Relaxed structures from a DFT study of Te on C's site at the coherent twin boundary on (111) in C (Fd-3m)

They can include metastable forms and reference structures, such as a clean host or a free molecule. Learned potentials proposed many of the starting structures, and made any amorphous part.

A guest at one site (C431Te), relaxed in r2SCAN:
432
Lattice="7.5515 -4.3599 0 0 8.7197 0 0 0 37.0507" pbc="T T T"
Te 7.391 -4.267 0.105
C 3.794 -2.19 1.517
C 6.315 -2.229 1.507
C 5.057 -0.016 1.523
C 3.806 2.176 1.525
C 0.019 4.336 1.525
C 2.543 4.348 1.523
C 5.089 4.366 1.507
C 2.554 -0.009 1.553
C 1.291 2.163 1.552
C 6.324 2.161 1.552
C 1.285 6.513 1.553
C 5.065 -2.924 2.034
C 6.324 -0.756 2.035
C 3.81 -0.743 2.049
C 0.111 -0.064 2.019
C 3.817 3.621 2.035
C 2.548 5.792 2.049
C 2.554 1.442 2.057
C 5.063 1.438 2.05
C 1.287 3.617 2.05
C 0.029 5.787 2.057
C 1.35 -0.779 2.182
C 0.053 1.44 2.183
C 6.331 3.595 2.183
C 5.075 -2.93 3.597
C 3.82 -0.752 3.609
C 6.331 -0.752 3.598
C 2.561 1.434 3.613
C 5.069 1.43 3.606
C 1.296 3.615 3.606
C 3.817 3.613 3.598
C 0.039 5.786 3.613
C 2.561 5.787 3.609
C 1.354 -0.782 3.691
C 0.049 1.457 3.68
C 6.315 3.59 3.68
C 5.078 -1.477 4.114
C 3.817 0.703 4.121
C 6.329 0.701 4.116
C 0.041 2.901 4.149
C 2.558 2.888 4.116
C 5.06 2.874 4.149
C 1.3 5.064 4.121
C 3.818 5.061 4.114
C 6.329 -3.654 4.15
C 2.586 -1.493 4.167
C 1.318 0.703 4.164
C 0.05 7.227 4.164
C 6.328 -3.653 5.678
C 2.575 -1.486 5.691
C 5.076 -1.476 5.664
C 1.309 0.705 5.686
C 3.816 0.703 5.667
C 6.33 0.703 5.664
C 0.039 2.897 5.679
C 2.556 2.887 5.664
C 5.062 2.878 5.679
C 1.299 5.064 5.667
C 3.817 5.063 5.664
C 0.044 7.234 5.686
C 3.823 -2.207 6.19
C 6.331 -2.198 6.185
C 0.041 -0.023 6.188
C 2.564 -0.025 6.193
C 5.073 -0.023 6.177
C 1.299 2.163 6.186
C 3.81 2.156 6.186
C 6.329 2.154 6.186
C 0.038 4.343 6.186
C 2.557 4.338 6.177
C 5.069 4.336 6.185
C 1.304 6.513 6.193
C 3.817 -2.203 7.723
C 6.328 -2.198 7.72
C 0.036 -0.02 7.72
C 2.556 -0.021 7.724
C 5.07 -0.021 7.717
C 1.295 2.163 7.72
C 3.807 2.158 7.72
C 6.326 2.158 7.72
C 0.035 4.344 7.72
C 2.553 4.34 7.717
C 5.068 4.339 7.72
C 1.297 6.517 7.724
C 5.07 -2.927 8.238
C 1.294 -0.747 8.236
C 3.812 -0.748 8.237
C 6.327 -0.744 8.235
C 0.034 1.435 8.234
C 2.551 1.434 8.237
C 5.067 1.433 8.235
C 1.293 3.616 8.235
C 3.808 3.613 8.235
C 6.326 3.613 8.234
C 0.034 5.794 8.237
C 2.554 5.792 8.237
C 5.064 -2.924 9.797
C 1.288 -0.743 9.796
C 3.806 -0.744 9.796
C 6.322 -0.742 9.795
C 0.029 1.438 9.795
C 2.546 1.437 9.796
C 5.062 1.436 9.795
C 1.287 3.618 9.795
C 3.804 3.617 9.795
C 6.321 3.616 9.795
C 0.029 5.797 9.796
C 2.547 5.796 9.796
C 3.804 -2.196 10.312
C 6.321 -2.195 10.311
C 0.027 -0.016 10.31
C 2.545 -0.016 10.311
C 5.062 -0.016 10.311
C 1.286 2.165 10.311
C 3.803 2.164 10.311
C 6.32 2.164 10.311
C 0.027 4.345 10.311
C 2.545 4.344 10.311
C 5.062 4.344 10.311
C 1.286 6.524 10.311
C 3.799 -2.193 11.846
C 6.316 -2.193 11.845
C 0.023 -0.013 11.845
C 2.54 -0.013 11.845
C 5.057 -0.013 11.845
C 1.281 2.167 11.845
C 3.798 2.167 11.845
C 6.315 2.167 11.845
C 0.023 4.347 11.845
C 2.54 4.347 11.845
C 5.057 4.347 11.845
C 1.281 6.527 11.845
C 6.314 -3.645 12.357
C 2.539 -1.465 12.357
C 5.056 -1.465 12.357
C 1.28 0.715 12.357
C 3.797 0.715 12.357
C 6.314 0.715 12.357
C 0.021 2.895 12.357
C 2.538 2.895 12.357
C 5.056 2.895 12.357
C 1.28 5.074 12.357
C 3.797 5.074 12.357
C 0.021 7.254 12.357
C 6.309 -3.642 13.892
C 2.534 -1.463 13.893
C 5.051 -1.463 13.893
C 1.275 0.717 13.892
C 3.792 0.717 13.893
C 6.309 0.717 13.893
C 0.017 2.897 13.893
C 2.534 2.897 13.893
C 5.051 2.897 13.893
C 1.275 5.077 13.893
C 3.792 5.077 13.893
C 0.017 7.257 13.892
C 5.049 -2.915 14.404
C 1.274 -0.735 14.404
C 3.791 -0.735 14.404
C 6.308 -0.735 14.404
C 0.015 1.445 14.404
C 2.532 1.445 14.404
C 5.049 1.445 14.404
C 1.274 3.625 14.404
C 3.791 3.625 14.404
C 6.308 3.625 14.404
C 0.015 5.805 14.404
C 2.532 5.805 14.404
C 5.045 -2.912 15.94
C 1.269 -0.732 15.94
C 3.786 -0.732 15.94
C 6.303 -0.732 15.94
C 0.01 1.448 15.94
C 2.527 1.448 15.94
C 5.045 1.448 15.94
C 1.269 3.628 15.94
C 3.786 3.627 15.94
C 6.303 3.628 15.94
C 0.01 5.807 15.94
C 2.528 5.807 15.94
C 3.785 -2.185 16.451
C 6.302 -2.185 16.451
C 0.009 -0.005 16.451
C 2.526 -0.005 16.451
C 5.043 -0.005 16.451
C 1.267 2.175 16.451
C 3.785 2.175 16.451
C 6.302 2.175 16.451
C 0.009 4.355 16.451
C 2.526 4.355 16.451
C 5.043 4.355 16.451
C 1.267 6.535 16.451
C 3.78 -2.182 17.987
C 6.297 -2.182 17.987
C 0.004 -0.002 17.987
C 2.521 -0.002 17.987
C 5.038 -0.002 17.987
C 1.263 2.178 17.987
C 3.78 2.178 17.987
C 6.297 2.178 17.987
C 0.004 4.358 17.987
C 2.521 4.358 17.987
C 5.039 4.358 17.987
C 1.263 6.538 17.987
C 6.296 -3.635 18.499
C 2.52 -1.455 18.499
C 5.037 -1.455 18.499
C 1.261 0.725 18.499
C 3.778 0.725 18.499
C 6.296 0.725 18.499
C 0.003 2.905 18.499
C 2.52 2.905 18.499
C 5.037 2.905 18.499
C 1.261 5.085 18.499
C 3.778 5.085 18.499
C 0.003 7.265 18.499
C 6.291 -3.632 20.034
C 2.515 -1.452 20.034
C 5.032 -1.452 20.034
C 7.549 -1.452 20.034
C 1.257 0.728 20.034
C 3.774 0.728 20.034
C 6.291 0.728 20.034
C 2.515 2.908 20.034
C 5.032 2.908 20.034
C 7.549 2.908 20.034
C 1.257 5.088 20.034
C 3.774 5.088 20.034
C 5.031 -2.904 20.546
C 7.548 -2.904 20.546
C 1.255 -0.724 20.546
C 3.772 -0.724 20.546
C 6.289 -0.724 20.546
C 2.514 1.456 20.546
C 5.031 1.456 20.546
C 7.548 1.456 20.546
C 1.255 3.635 20.546
C 3.772 3.635 20.546
C 6.289 3.635 20.546
C 2.514 5.815 20.546
C 5.026 -2.902 22.082
C 7.543 -2.902 22.082
C 1.25 -0.722 22.082
C 3.768 -0.722 22.082
C 6.285 -0.722 22.082
C 2.509 1.458 22.082
C 5.026 1.458 22.082
C 7.543 1.458 22.082
C 1.25 3.638 22.082
C 3.768 3.638 22.082
C 6.285 3.638 22.082
C 2.509 5.818 22.082
C 7.542 -4.354 22.593
C 3.766 -2.174 22.593
C 6.283 -2.174 22.593
C 2.508 0.006 22.593
C 5.025 0.006 22.593
C 7.542 0.006 22.593
C 1.249 2.186 22.593
C 3.766 2.186 22.593
C 6.283 2.186 22.593
C 2.508 4.366 22.593
C 5.025 4.366 22.593
C 1.249 6.546 22.593
C 7.537 -4.351 24.129
C 3.761 -2.171 24.129
C 6.279 -2.171 24.129
C 2.503 0.009 24.129
C 5.02 0.009 24.129
C 7.537 0.009 24.129
C 1.244 2.189 24.129
C 3.761 2.188 24.129
C 6.278 2.188 24.129
C 2.503 4.368 24.129
C 5.02 4.368 24.129
C 1.244 6.548 24.129
C 6.277 -3.624 24.641
C 2.501 -1.444 24.64
C 5.019 -1.444 24.641
C 7.536 -1.444 24.64
C 1.243 0.736 24.64
C 3.76 0.736 24.64
C 6.277 0.736 24.64
C 2.501 2.916 24.64
C 5.019 2.916 24.64
C 7.536 2.916 24.64
C 1.243 5.096 24.64
C 3.76 5.096 24.641
C 6.272 -3.621 26.175
C 2.496 -1.441 26.175
C 5.014 -1.441 26.175
C 7.531 -1.441 26.175
C 1.238 0.739 26.175
C 3.755 0.739 26.175
C 6.272 0.739 26.175
C 2.497 2.919 26.175
C 5.014 2.919 26.175
C 7.531 2.919 26.175
C 1.238 5.099 26.175
C 3.755 5.099 26.175
C 5.012 -2.894 26.69
C 7.529 -2.894 26.69
C 1.236 -0.713 26.689
C 3.754 -0.713 26.69
C 6.271 -0.714 26.69
C 2.495 1.466 26.69
C 5.012 1.466 26.69
C 7.529 1.466 26.69
C 1.237 3.646 26.69
C 3.754 3.646 26.69
C 6.271 3.646 26.69
C 2.495 5.826 26.69
C 1.23 -0.71 28.249
C 3.748 -0.71 28.249
C 6.266 -0.711 28.25
C 3.749 3.649 28.25
C 2.489 5.83 28.249
C 5.007 -2.891 28.251
C 7.524 -2.891 28.25
C 2.49 1.469 28.251
C 5.007 1.469 28.25
C 7.524 1.469 28.251
C 1.232 3.649 28.25
C 6.266 3.649 28.25
C 6.265 -3.617 28.766
C 2.485 -1.435 28.762
C 5.005 -1.436 28.765
C 7.524 -1.437 28.765
C 1.229 0.744 28.766
C 3.747 0.744 28.766
C 6.265 0.743 28.766
C 2.489 2.923 28.766
C 5.006 2.923 28.765
C 7.522 2.924 28.766
C 1.23 5.103 28.766
C 3.746 5.103 28.765
C 6.26 -3.614 30.302
C 2.479 -1.431 30.294
C 4.999 -1.432 30.298
C 7.52 -1.434 30.298
C 1.225 0.747 30.302
C 3.743 0.746 30.301
C 6.26 0.744 30.301
C 2.486 2.926 30.301
C 5.002 2.925 30.298
C 7.518 2.926 30.302
C 1.225 5.105 30.301
C 3.74 5.107 30.298
C 7.518 -4.34 30.816
C 3.732 -2.154 30.801
C 6.259 -2.158 30.81
C 2.481 0.021 30.812
C 5 0.02 30.813
C 7.518 0.017 30.812
C 1.226 2.201 30.813
C 3.745 2.201 30.812
C 6.259 2.198 30.813
C 2.483 4.38 30.813
C 4.999 4.378 30.81
C 1.222 6.561 30.812
C 6.25 -2.154 32.343
C 3.722 -2.149 32.327
C 2.48 0.025 32.35
C 7.515 0.016 32.348
C 1.225 2.204 32.35
C 3.744 2.204 32.348
C 6.256 2.197 32.35
C 4.991 4.384 32.343
C 1.218 6.56 32.35
C 7.515 -4.338 32.356
C 4.996 0.022 32.352
C 2.479 4.382 32.352
C 4.967 -2.867 32.821
C 7.516 -2.88 32.861
C 1.222 -0.705 32.869
C 3.731 -0.699 32.858
C 6.255 -0.705 32.864
C 2.491 1.482 32.857
C 5 1.474 32.867
C 7.514 1.462 32.857
C 1.224 3.653 32.867
C 3.738 3.656 32.864
C 6.253 3.651 32.861
C 2.471 5.838 32.858
C 4.95 -2.858 34.323
C 7.51 -2.871 34.396
C 1.231 -0.71 34.417
C 3.733 -0.695 34.401
C 6.25 -0.705 34.406
C 2.501 1.487 34.389
C 5.002 1.472 34.413
C 7.514 1.451 34.389
C 1.227 3.652 34.413
C 3.735 3.659 34.406
C 6.242 3.652 34.396
C 2.469 5.835 34.401
C 6.181 -3.568 34.821
C 2.484 -1.434 34.93
C 4.976 -1.414 34.901
C 7.518 -1.43 34.925
C 6.257 0.737 34.931
C 1.26 0.765 34.9
C 3.75 0.751 34.929
C 2.49 2.933 34.931
C 4.997 2.924 34.925
C 7.519 2.887 34.9
C 1.225 5.097 34.929
C 3.713 5.118 34.901
C 5.918 -3.416 36.232
C 1.441 0.845 36.41
C 7.54 2.689 36.41
C 2.496 -1.441 36.489
C 4.967 -1.393 36.465
C 7.521 -1.441 36.472
C 3.789 0.75 36.497
C 6.257 0.704 36.497
C 2.519 2.949 36.497
C 5.008 2.927 36.472
C 1.245 5.064 36.497
C 3.691 5.115 36.465
C 6.189 -2.109 36.942
C 4.921 4.414 36.942
C 3.743 -2.161 37.002
C 2.558 0.018 37.014
C 5.013 0.016 37.008
C 7.534 -0.006 37.014
C 6.264 2.136 37.012
C 1.282 2.227 37.012
C 3.772 2.198 37.014
C 2.493 4.37 37.008
C 1.264 6.496 37.013

A guest at one site (C431Te), relaxed in r2SCAN:
432
Lattice="7.5515 -4.3599 0 0 8.7197 0 0 0 37.0507" pbc="T T T"
C 6.292 -2.179 1.495
C 0.002 0.001 1.492
C 2.517 0 1.498
C 5.032 0.001 1.492
C 7.55 0 1.495
C 1.259 2.18 1.498
C 3.775 2.18 1.498
C 6.293 2.181 1.495
C 2.517 4.357 1.492
C 5.035 4.36 1.495
C 1.259 6.538 1.495
C 3.775 6.538 1.495
C 5.034 -2.907 2.009
C 1.259 -0.726 2.009
C 3.775 -0.726 2.009
C 6.287 -0.723 2.003
C 0 1.454 2.009
C 2.517 1.453 2.015
C 5.033 1.454 2.009
C 1.258 3.632 2.009
C 3.775 3.632 2.009
C 6.298 3.636 2.003
C 0 5.813 2.009
C 2.517 5.806 2.003
C 5.034 -2.907 3.549
C 7.55 -2.903 3.55
C 3.773 -0.73 3.55
C 6.282 -0.721 3.538
C 5.035 1.457 3.55
C 1.254 3.633 3.55
C 3.779 3.633 3.55
C 6.303 3.639 3.538
C 0 5.813 3.549
C 2.517 5.801 3.538
C 1.261 7.99 3.55
C 2.517 1.453 3.562
C 7.531 -1.442 4.046
C 5.054 2.918 4.046
C 2.517 7.243 4.046
C 6.296 -3.629 4.061
C 5.028 -1.452 4.061
C 1.258 0.726 4.072
C 3.776 0.726 4.072
C 6.289 0.731 4.061
C 2.517 2.907 4.072
C 1.256 5.081 4.061
C 3.778 5.081 4.061
C 0.006 7.267 4.061
C 6.296 -3.622 5.605
C 5.022 -1.456 5.605
C 7.499 -1.423 5.568
C 1.25 0.722 5.627
C 3.784 0.721 5.627
C 6.289 0.738 5.605
C 2.517 2.917 5.627
C 5.086 2.936 5.568
C 1.25 5.077 5.605
C 3.784 5.077 5.605
C 2.517 7.206 5.568
C 0.012 7.264 5.605
C 6.268 -2.168 6.115
C 2.517 -0.09 6.097
C 0.001 0 6.128
C 5.033 0 6.128
C 7.528 0.015 6.115
C 1.18 2.225 6.097
C 3.853 2.225 6.097
C 6.317 2.192 6.115
C 2.517 4.359 6.128
C 5.057 4.375 6.115
C 1.257 6.512 6.115
C 3.777 6.512 6.115
C 2.517 -0.431 7.621
C 0.885 2.396 7.621
C 4.147 2.395 7.621
C 6.223 -2.163 7.675
C 0.009 0.006 7.67
C 5.025 0.005 7.67
C 7.501 0.052 7.675
C 6.363 2.197 7.675
C 2.517 4.349 7.67
C 5.084 4.412 7.675
C 1.238 6.47 7.675
C 3.796 6.47 7.675
Te 2.516 1.453 7.968
C 5.034 -2.907 8.192
C 7.442 -2.863 8.199
C 3.793 -0.844 8.199
C 6.262 -0.709 8.194
C 5.143 1.497 8.199
C 1.166 3.707 8.199
C 3.868 3.706 8.199
C 6.323 3.651 8.194
C 0 5.813 8.192
C 2.517 5.778 8.194
C 1.241 7.876 8.199
C 5.034 -2.907 9.771
C 7.531 -2.896 9.773
C 3.776 -0.749 9.773
C 6.285 -0.722 9.768
C 5.054 1.464 9.773
C 1.239 3.645 9.773
C 3.794 3.645 9.773
C 6.3 3.638 9.768
C 0 5.813 9.771
C 2.517 5.804 9.768
C 1.257 7.97 9.773
C 2.517 1.453 9.953
C 6.284 -2.174 10.295
C -0.001 0 10.282
C 2.517 -0.025 10.324
C 5.035 0 10.282
C 7.542 0.004 10.295
C 1.237 2.192 10.324
C 3.797 2.192 10.324
C 6.301 2.186 10.295
C 2.517 4.36 10.282
C 5.043 4.364 10.295
C 1.259 6.53 10.295
C 3.775 6.53 10.295
C 6.288 -2.176 11.837
C 0.001 0.001 11.83
C 5.033 0.001 11.83
C 7.546 0.002 11.837
C 6.297 2.183 11.837
C 2.517 4.358 11.83
C 5.039 4.362 11.837
C 1.259 6.534 11.837
C 3.775 6.534 11.837
C 2.517 -0.019 11.853
C 1.242 2.189 11.853
C 3.792 2.189 11.853
C 6.294 -3.631 12.348
C 5.032 -1.453 12.348
C 6.291 0.729 12.348
C 1.257 5.084 12.348
C 3.777 5.084 12.348
C 0.002 7.267 12.348
C 7.543 -1.448 12.36
C 1.255 0.725 12.353
C 3.779 0.725 12.353
C 2.517 2.91 12.353
C 5.043 2.912 12.36
C 2.517 7.256 12.36
C 6.294 -3.632 13.89
C 5.033 -1.453 13.89
C 7.547 -1.451 13.895
C 1.257 0.726 13.891
C 3.777 0.726 13.891
C 6.291 0.727 13.89
C 2.517 2.908 13.891
C 5.039 2.909 13.895
C 1.258 5.085 13.89
C 3.776 5.085 13.89
C 0.001 7.267 13.89
C 2.517 7.261 13.895
C 5.034 -2.907 14.402
C 7.55 -2.906 14.405
C 3.775 -0.728 14.405
C 6.29 -0.725 14.406
C 2.517 1.453 14.403
C 5.035 1.454 14.405
C 1.257 3.634 14.405
C 3.777 3.634 14.405
C 6.295 3.635 14.406
C 0 5.813 14.402
C 2.517 5.81 14.406
C 1.258 7.992 14.405
C 5.034 -2.907 15.942
C 1.258 -0.727 15.944
C 3.776 -0.727 15.944
C 6.291 -0.726 15.944
C 0 1.453 15.944
C 2.517 1.453 15.943
C 5.034 1.453 15.944
C 1.258 3.633 15.944
C 3.776 3.633 15.944
C 6.294 3.634 15.944
C 0 5.813 15.942
C 2.517 5.812 15.944
C 3.776 -2.18 16.456
C 6.292 -2.18 16.456
C 0 0 16.457
C 2.517 0 16.456
C 5.034 0 16.457
C 1.258 2.18 16.456
C 3.776 2.18 16.456
C 6.293 2.18 16.456
C -0.001 4.36 16.456
C 2.517 4.359 16.457
C 5.035 4.36 16.456
C 1.258 6.539 16.456
C 3.776 -2.18 17.996
C 6.292 -2.18 17.996
C 0 0 17.996
C 2.517 0 17.996
C 5.034 0 17.996
C 1.258 2.18 17.996
C 3.775 2.18 17.996
C 6.293 2.18 17.996
C 0 4.36 17.996
C 2.517 4.36 17.996
C 5.034 4.36 17.996
C 1.258 6.54 17.996
C 6.293 -3.633 18.509
C 2.517 -1.453 18.508
C 5.034 -1.453 18.509
C 1.258 0.727 18.509
C 3.775 0.727 18.509
C 6.293 0.727 18.509
C 0 2.907 18.508
C 2.517 2.906 18.509
C 5.034 2.907 18.508
C 1.258 5.086 18.509
C 3.776 5.086 18.509
C 0 7.266 18.509
C 6.293 -3.633 20.048
C 2.517 -1.453 20.048
C 5.034 -1.453 20.048
C 1.258 0.727 20.048
C 3.775 0.727 20.048
C 6.293 0.727 20.048
C 0 2.907 20.048
C 2.517 2.906 20.048
C 5.034 2.907 20.048
C 1.258 5.086 20.048
C 3.776 5.086 20.048
C 0 7.266 20.048
C 5.034 -2.907 20.561
C 1.258 -0.727 20.561
C 3.775 -0.727 20.561
C 6.293 -0.727 20.561
C 0 1.453 20.561
C 2.517 1.453 20.561
C 5.034 1.453 20.561
C 1.258 3.633 20.561
C 3.776 3.633 20.561
C 6.293 3.633 20.561
C 0 5.813 20.561
C 2.517 5.813 20.561
C 5.034 -2.907 22.1
C 1.258 -0.727 22.1
C 3.775 -0.727 22.1
C 6.293 -0.727 22.1
C 0 1.453 22.1
C 2.517 1.453 22.1
C 5.034 1.453 22.1
C 1.258 3.633 22.1
C 3.776 3.633 22.1
C 6.293 3.633 22.1
C 0 5.813 22.1
C 2.517 5.813 22.1
C 3.775 -2.18 22.613
C 6.293 -2.18 22.613
C 0 0 22.613
C 2.517 0 22.613
C 5.034 0 22.613
C 1.258 2.18 22.613
C 3.776 2.18 22.613
C 6.293 2.18 22.613
C 0 4.36 22.613
C 2.517 4.36 22.613
C 5.034 4.36 22.613
C 1.258 6.54 22.613
C 3.775 -2.18 24.152
C 6.293 -2.18 24.152
C 0 0 24.152
C 2.517 0 24.152
C 5.034 0 24.152
C 1.258 2.18 24.152
C 3.775 2.18 24.152
C 6.293 2.18 24.152
C 0 4.36 24.152
C 2.517 4.36 24.152
C 5.034 4.36 24.152
C 1.258 6.54 24.152
C 6.293 -3.633 24.665
C 2.517 -1.453 24.665
C 5.034 -1.453 24.665
C 1.258 0.727 24.665
C 3.775 0.727 24.665
C 6.293 0.727 24.665
C 0 2.907 24.665
C 2.517 2.907 24.665
C 5.034 2.907 24.665
C 1.258 5.086 24.665
C 3.775 5.086 24.665
C 0 7.266 24.665
C 6.293 -3.633 26.203
C 2.517 -1.453 26.203
C 5.034 -1.453 26.203
C 1.258 0.727 26.203
C 3.775 0.727 26.203
C 6.293 0.727 26.203
C 0 2.906 26.203
C 2.517 2.907 26.203
C 5.034 2.906 26.203
C 1.258 5.086 26.203
C 3.775 5.086 26.203
C 0 7.266 26.203
C 5.034 -2.907 26.719
C 1.258 -0.727 26.719
C 3.775 -0.727 26.719
C 6.293 -0.727 26.719
C 0 1.453 26.719
C 2.517 1.453 26.719
C 5.034 1.453 26.719
C 1.258 3.633 26.719
C 3.775 3.633 26.719
C 6.293 3.633 26.719
C 0 5.813 26.719
C 2.517 5.813 26.719
C 5.034 -2.907 28.283
C 1.258 -0.727 28.283
C 3.775 -0.727 28.283
C 6.293 -0.727 28.283
C 0 1.453 28.283
C 2.517 1.453 28.283
C 5.034 1.453 28.283
C 1.258 3.633 28.283
C 3.775 3.633 28.283
C 6.293 3.633 28.283
C 0 5.813 28.283
C 2.517 5.813 28.283
C 6.293 -3.633 28.799
C 2.517 -1.453 28.799
C 5.034 -1.453 28.799
C 1.258 0.727 28.799
C 3.775 0.727 28.799
C 6.293 0.727 28.799
C 0 2.907 28.799
C 2.517 2.907 28.799
C 5.034 2.907 28.799
C 1.258 5.086 28.799
C 3.775 5.086 28.799
C 0 7.266 28.799
C 6.293 -3.633 30.337
C 2.517 -1.453 30.337
C 5.034 -1.453 30.337
C 1.258 0.727 30.337
C 3.775 0.727 30.337
C 6.293 0.727 30.337
C 0 2.906 30.337
C 2.517 2.907 30.337
C 5.034 2.906 30.337
C 1.258 5.086 30.337
C 3.775 5.086 30.337
C 0 7.266 30.337
C 3.775 -2.18 30.85
C 6.293 -2.18 30.85
C 0 0 30.85
C 2.517 0 30.85
C 5.034 0 30.85
C 1.258 2.18 30.85
C 3.775 2.18 30.85
C 6.293 2.18 30.85
C 0 4.36 30.85
C 2.517 4.36 30.85
C 5.034 4.36 30.85
C 1.258 6.54 30.85
C 3.775 -2.18 32.389
C 6.293 -2.18 32.389
C 0 0 32.389
C 2.517 0 32.389
C 5.034 0 32.389
C 1.258 2.18 32.389
C 3.775 2.18 32.389
C 6.293 2.18 32.389
C 0 4.36 32.389
C 2.517 4.36 32.389
C 5.034 4.36 32.389
C 1.258 6.54 32.389
C 5.034 -2.907 32.902
C 1.258 -0.727 32.902
C 3.775 -0.727 32.902
C 6.293 -0.727 32.902
C 0 1.453 32.902
C 2.517 1.453 32.902
C 5.034 1.453 32.902
C 1.258 3.633 32.902
C 3.775 3.633 32.902
C 6.293 3.633 32.902
C 0 5.813 32.902
C 2.517 5.813 32.902
C 5.034 -2.907 34.441
C 1.258 -0.727 34.442
C 3.775 -0.727 34.442
C 6.293 -0.727 34.442
C 0 1.453 34.442
C 2.517 1.453 34.441
C 5.034 1.453 34.442
C 1.258 3.633 34.442
C 3.775 3.633 34.442
C 6.293 3.633 34.442
C 0 5.813 34.441
C 2.517 5.813 34.442
C 6.293 -3.633 34.954
C 2.517 -1.453 34.955
C 5.034 -1.453 34.954
C 1.259 0.727 34.954
C 3.775 0.727 34.954
C 6.293 0.727 34.954
C 0 2.906 34.955
C 2.517 2.906 34.954
C 5.034 2.906 34.955
C 1.258 5.086 34.954
C 3.775 5.086 34.954
C 0 7.266 34.954
C 6.293 -3.633 36.493
C 2.517 -1.453 36.494
C 5.034 -1.453 36.493
C 1.259 0.727 36.493
C 3.775 0.727 36.493
C 6.292 0.727 36.493
C 0 2.906 36.494
C 2.517 2.906 36.493
C 5.034 2.906 36.494
C 1.258 5.086 36.493
C 3.775 5.086 36.493
C 0 7.267 36.493
C 3.775 -2.18 37.007
C 6.292 -2.18 37.007
C 0.001 0.001 37.005
C 2.517 0.001 37.008
C 5.033 0.001 37.005
C 1.259 2.18 37.008
C 3.775 2.18 37.008
C 6.293 2.18 37.007
C 0 4.36 37.007
C 2.517 4.358 37.005
C 5.034 4.36 37.007
C 1.258 6.54 37.007
